Relaxed structures: R-3m Al4C3(0001) on C2/m NiPS3(001)

6 cells of Al4C3(0001) on 1 of NiPS3(001), with [10-10] along [100]; the film is strained by +0.6% and +0.5% in the plane and +0.0% along its normal. The learned potential PET-MAD placed the film on the substrate, for up to three pairs of terminations. DFT then relaxed up to 6 Å on each side of the interface, with the rest of the substrate held and the rest of the film rigid, and the same atoms of each slab alone.

The interface (72 Al, 54 C, 16 Ni, 16 P and 48 S atoms), relaxed in r2SCAN+rVV10:
206
Lattice="5.8008 0 0 0 10.0412 0 0 0 61.44" pbc="T T F"
S 2.509 0.794 6.845
S 5.338 2.51 6.837
S 2.509 4.227 6.845
S 5.409 5.814 6.845
S 2.437 7.531 6.837
S 5.409 9.248 6.845
P 1.52 2.51 7.288
P 4.42 7.531 7.288
Ni 4.413 0.839 8.367
Ni 4.413 4.181 8.367
Ni 1.512 5.86 8.367
Ni 1.512 9.202 8.367
P 1.505 2.51 9.447
P 4.405 7.531 9.447
S 0.516 0.794 9.889
S 3.488 2.51 9.897
S 0.516 4.227 9.889
S 3.416 5.814 9.889
S 0.587 7.531 9.897
S 3.416 9.248 9.889
S 4.422 0.794 13.175
S 1.45 2.51 13.167
S 4.422 4.227 13.175
S 1.521 5.814 13.175
S 4.35 7.531 13.167
S 1.521 9.248 13.175
P 3.433 2.51 13.617
P 0.532 7.531 13.617
Ni 0.525 0.839 14.697
Ni 0.525 4.181 14.697
Ni 3.425 5.86 14.697
Ni 3.425 9.202 14.697
P 3.418 2.51 15.776
P 0.517 7.531 15.776
S 2.429 0.794 16.219
S 5.401 2.51 16.227
S 2.429 4.227 16.219
S 5.329 5.814 16.219
S 2.5 7.531 16.227
S 5.329 9.248 16.219
S 0.534 0.794 19.504
S 3.363 2.51 19.497
S 0.534 4.227 19.504
S 3.434 5.814 19.504
S 0.462 7.531 19.497
S 3.434 9.248 19.504
P 5.345 2.51 19.947
P 2.445 7.531 19.947
Ni 2.438 0.839 21.026
Ni 2.438 4.181 21.026
Ni 5.338 5.86 21.026
Ni 5.338 9.202 21.026
P 5.331 2.51 22.106
P 2.43 7.531 22.106
S 4.342 0.794 22.548
S 4.342 4.227 22.548
S 1.441 5.814 22.548
S 1.441 9.248 22.548
S 1.513 2.51 22.556
S 4.413 7.531 22.556
S 2.448 0.791 25.837
S 5.278 2.51 25.828
S 2.448 4.228 25.838
S 5.348 5.812 25.838
S 2.377 7.531 25.828
S 5.348 9.249 25.838
P 1.458 2.51 26.279
P 4.358 7.53 26.279
Ni 4.35 0.841 27.346
Ni 4.35 4.18 27.346
Ni 1.45 5.861 27.346
Ni 1.45 9.201 27.346
P 1.444 2.511 28.454
P 4.345 7.531 28.455
S 0.448 0.785 28.875
S 3.433 2.51 28.884
S 0.447 4.237 28.876
S 3.348 5.806 28.875
S 0.533 7.531 28.884
S 3.348 9.257 28.876
Al 0.467 0.826 31.621
Al 3.384 2.51 31.621
Al 0.467 4.192 31.621
Al 3.367 5.847 31.621
Al 0.483 7.53 31.622
Al 3.367 9.213 31.621
C 4.338 0.836 31.933
C 1.439 2.509 31.894
C 4.339 4.183 31.933
C 1.439 5.856 31.933
C 4.339 7.53 31.895
C 1.438 9.204 31.933
Al 1.438 2.509 33.836
Al 4.338 7.53 33.837
Al 4.338 0.836 33.857
Al 4.338 4.183 33.857
Al 1.438 5.856 33.857
Al 1.438 9.204 33.857
C 0.473 0.839 34.864
C 3.368 2.509 34.865
C 0.473 4.18 34.864
C 3.373 5.859 34.865
C 0.468 7.53 34.865
C 3.374 9.2 34.865
Al 2.403 0.84 35.838
Al 5.311 2.509 35.838
Al 2.403 4.178 35.838
Al 5.303 5.861 35.838
Al 2.411 7.53 35.838
Al 5.303 9.199 35.838
C 2.405 0.836 37.757
C 5.305 2.509 37.757
C 2.405 4.183 37.757
C 5.305 5.856 37.757
C 2.405 7.53 37.757
C 5.305 9.203 37.757
Al 0.471 0.836 38.094
Al 3.371 2.51 38.094
Al 0.471 4.183 38.094
Al 3.371 5.857 38.094
Al 0.471 7.53 38.094
Al 3.371 9.204 38.094
Al 2.406 0.836 39.911
Al 5.306 2.51 39.911
Al 2.406 4.183 39.911
Al 5.306 5.857 39.911
Al 2.406 7.53 39.911
Al 5.306 9.204 39.911
C 0.473 0.836 40.247
C 3.373 2.509 40.247
C 0.473 4.183 40.247
C 3.373 5.856 40.247
C 0.473 7.53 40.247
C 3.373 9.204 40.247
Al 0.47 0.836 42.162
Al 3.37 2.51 42.162
Al 0.47 4.183 42.162
Al 3.37 5.857 42.162
Al 0.47 7.53 42.162
Al 3.37 9.204 42.162
C 2.405 0.835 43.152
C 5.305 2.509 43.152
C 2.405 4.182 43.152
C 5.305 5.856 43.152
C 2.405 7.529 43.152
C 5.305 9.203 43.152
Al 4.338 0.835 44.143
Al 1.438 2.509 44.143
Al 4.338 4.182 44.143
Al 1.438 5.856 44.143
Al 4.338 7.529 44.143
Al 1.438 9.203 44.143
C 4.338 0.836 46.056
C 1.438 2.509 46.056
C 4.338 4.183 46.056
C 1.438 5.856 46.056
C 4.338 7.53 46.056
C 1.438 9.203 46.056
Al 2.405 0.836 46.394
Al 5.305 2.51 46.394
Al 2.405 4.183 46.394
Al 5.305 5.857 46.394
Al 2.405 7.53 46.394
Al 5.305 9.204 46.394
Al 4.34 0.836 48.211
Al 1.439 2.51 48.211
Al 4.34 4.183 48.211
Al 1.439 5.857 48.211
Al 4.34 7.53 48.211
Al 1.439 9.204 48.211
C 2.407 0.836 48.547
C 5.307 2.509 48.547
C 2.407 4.183 48.547
C 5.307 5.856 48.547
C 2.407 7.53 48.547
C 5.307 9.204 48.547
Al 2.403 0.831 50.457
Al 5.303 2.505 50.457
Al 2.403 4.178 50.457
Al 5.303 5.852 50.457
Al 2.403 7.525 50.457
Al 5.303 9.199 50.457
C 4.339 0.831 51.438
C 1.438 2.505 51.438
C 4.339 4.178 51.438
C 1.438 5.852 51.438
C 4.339 7.526 51.438
C 1.438 9.199 51.438
Al 0.47 0.832 52.442
Al 3.37 2.505 52.442
Al 0.47 4.179 52.442
Al 3.37 5.852 52.442
Al 0.47 7.526 52.442
Al 3.37 9.199 52.442
C 0.471 0.831 54.384
C 3.372 2.504 54.384
C 0.471 4.178 54.384
C 3.372 5.851 54.384
C 0.471 7.525 54.384
C 3.372 9.198 54.384
Al 4.339 0.832 54.613
Al 1.438 2.505 54.613
Al 4.339 4.179 54.613
Al 1.438 5.852 54.613
Al 4.339 7.526 54.613
Al 1.438 9.199 54.613

The strained slab of R-3m Al4C3(0001) alone (72 Al and 54 C atoms), relaxed in r2SCAN+rVV10:
126
Lattice="5.8008 0 0 0 10.0412 0 0 0 36" pbc="T T F"
Al 0.47 0.836 6.548
Al 3.37 2.51 6.548
Al 0.47 4.184 6.548
Al 3.37 5.856 6.548
Al 0.469 7.53 6.548
Al 3.37 9.204 6.548
C 4.338 0.837 6.766
C 1.437 2.51 6.766
C 4.337 4.183 6.766
C 1.437 5.857 6.766
C 4.336 7.531 6.766
C 1.437 9.203 6.766
Al 4.337 0.837 8.703
Al 1.436 2.511 8.703
Al 4.336 4.184 8.703
Al 1.436 5.858 8.703
Al 4.336 7.531 8.703
Al 1.436 9.205 8.703
C 0.469 0.838 9.703
C 3.37 2.511 9.703
C 0.469 4.184 9.703
C 3.37 5.858 9.703
C 0.469 7.532 9.703
C 3.37 9.205 9.703
Al 2.403 0.838 10.692
Al 5.304 2.511 10.692
Al 2.403 4.185 10.693
Al 5.304 5.858 10.693
Al 2.403 7.532 10.693
Al 5.304 9.206 10.693
C 2.402 0.839 12.605
C 5.302 2.513 12.605
C 2.402 4.186 12.605
C 5.302 5.86 12.605
C 2.402 7.533 12.605
C 5.302 9.207 12.605
Al 0.469 0.84 12.942
Al 3.369 2.513 12.942
Al 0.469 4.187 12.942
Al 3.369 5.86 12.942
Al 0.469 7.534 12.942
Al 3.369 9.207 12.942
Al 2.404 0.839 14.76
Al 5.304 2.513 14.76
Al 2.404 4.186 14.76
Al 5.304 5.86 14.76
Al 2.404 7.534 14.76
Al 5.304 9.207 14.76
C 0.47 0.839 15.096
C 3.371 2.513 15.096
C 0.47 4.186 15.096
C 3.371 5.86 15.096
C 0.47 7.533 15.096
C 3.371 9.207 15.096
Al 0.468 0.839 17.01
Al 3.368 2.513 17.01
Al 0.468 4.186 17.01
Al 3.368 5.86 17.01
Al 0.468 7.534 17.01
Al 3.368 9.207 17.01
C 2.402 0.839 18
C 5.302 2.512 18
C 2.402 4.186 18
C 5.302 5.859 18
C 2.402 7.533 18
C 5.302 9.206 18
Al 4.336 0.838 18.991
Al 1.435 2.512 18.991
Al 4.336 4.186 18.991
Al 1.435 5.859 18.991
Al 4.336 7.533 18.991
Al 1.435 9.206 18.991
C 4.336 0.839 20.905
C 1.435 2.513 20.905
C 4.336 4.186 20.905
C 1.435 5.86 20.905
C 4.336 7.533 20.905
C 1.435 9.207 20.905
Al 2.402 0.84 21.242
Al 5.303 2.513 21.242
Al 2.402 4.187 21.242
Al 5.303 5.86 21.242
Al 2.402 7.534 21.242
Al 5.303 9.207 21.242
Al 4.337 0.839 23.06
Al 1.437 2.513 23.06
Al 4.337 4.186 23.06
Al 1.437 5.86 23.06
Al 4.337 7.534 23.06
Al 1.437 9.207 23.06
C 2.404 0.839 23.395
C 5.304 2.513 23.395
C 2.404 4.186 23.395
C 5.304 5.86 23.395
C 2.404 7.533 23.395
C 5.304 9.207 23.395
Al 2.401 0.834 25.305
Al 5.301 2.508 25.305
Al 2.401 4.181 25.305
Al 5.301 5.855 25.305
Al 2.401 7.528 25.305
Al 5.301 9.202 25.305
C 4.336 0.835 26.286
C 1.436 2.508 26.286
C 4.336 4.182 26.286
C 1.436 5.855 26.286
C 4.336 7.529 26.286
C 1.436 9.202 26.286
Al 0.467 0.835 27.29
Al 3.368 2.508 27.29
Al 0.467 4.182 27.29
Al 3.368 5.856 27.29
Al 0.467 7.529 27.29
Al 3.368 9.203 27.29
C 0.469 0.834 29.232
C 3.369 2.507 29.232
C 0.469 4.181 29.232
C 3.369 5.854 29.232
C 0.469 7.528 29.232
C 3.369 9.202 29.232
Al 4.336 0.835 29.461
Al 1.436 2.509 29.461
Al 4.336 4.182 29.461
Al 1.436 5.856 29.461
Al 4.336 7.529 29.461
Al 1.436 9.203 29.461
